Crystal record: Ti4Ir (I4/m)

This crystal was modelled from Ti4Co (I4/m; itself a constructed crystal) by replacing Co by Ir.

How was it computed?
The geometry is from r2SCAN (VASP, 450 eV cutoff) under symmetry constraints. Values from PBEsol (VASP), the machine-learned potential MACE-MPA-0 and SG4 (VASP) follow a separate relaxation.

Computing times, on virtual CPUs of a shared Intel Xeon server
Method | k-points | One run
r2SCAN (VASP) | 13×13×13 | not given
r2SCAN (GPAW) | 13×13×13 | 13 min on 8 CPUs
PBEsol (VASP) | 13×13×13 | not given
SG4 (VASP) | 13×13×13 | not given
MACE-MPA-0 | n/a | under 1 s on 1 CPU
One run is the wall time to compute the 5-atom cell from scratch, at fixed geometry with those k-points, plus any analysis of its bands, orbitals and charges, which differs between methods.

SG4 is a GGA for solids, built on the semiclassical atom's expansion to fourth order. The density of states is a broadened average over interpolated bands, and can be 20% or more from the value at the Fermi level itself.

What does the calculation predict?
Property | Method and value
Formation energy (eV/atom) | r2SCAN gives −0.483, PBEsol gives −0.448, MACE-MPA-0 gives −0.455
Volume per atom (Å³) | r2SCAN gives 16.03, PBEsol gives 15.47, MACE-MPA-0 gives 16.07, SG4 gives 15.55
Bulk modulus (GPa) | MACE-MPA-0 gives 161
Density of states within 0.4 eV of E_F (states/eV per atom) | r2SCAN gives 1.18, PBEsol gives 1.25, SG4 gives 1.26

It has no band gap in r2SCAN, and the states at the Fermi level are mainly Ti d.

What is known of its stability?
At 0 K, MACE-MPA-0 finds no imaginary vibration in a supercell of 40 atoms.

Where are the atoms?
data_Ti4Ir
_symmetry_space_group_name_H-M 'I4/m'
_symmetry_Int_Tables_number 87
_cell_length_a 7.203
_cell_length_b 7.203
_cell_length_c 3.09
_cell_angle_alpha 90
_cell_angle_beta 90
_cell_angle_gamma 90
loop_
_atom_site_label
_atom_site_fract_x
_atom_site_fract_y
_atom_site_fract_z
Ti1 0.2126 0.408 0
Ir1 0 0 0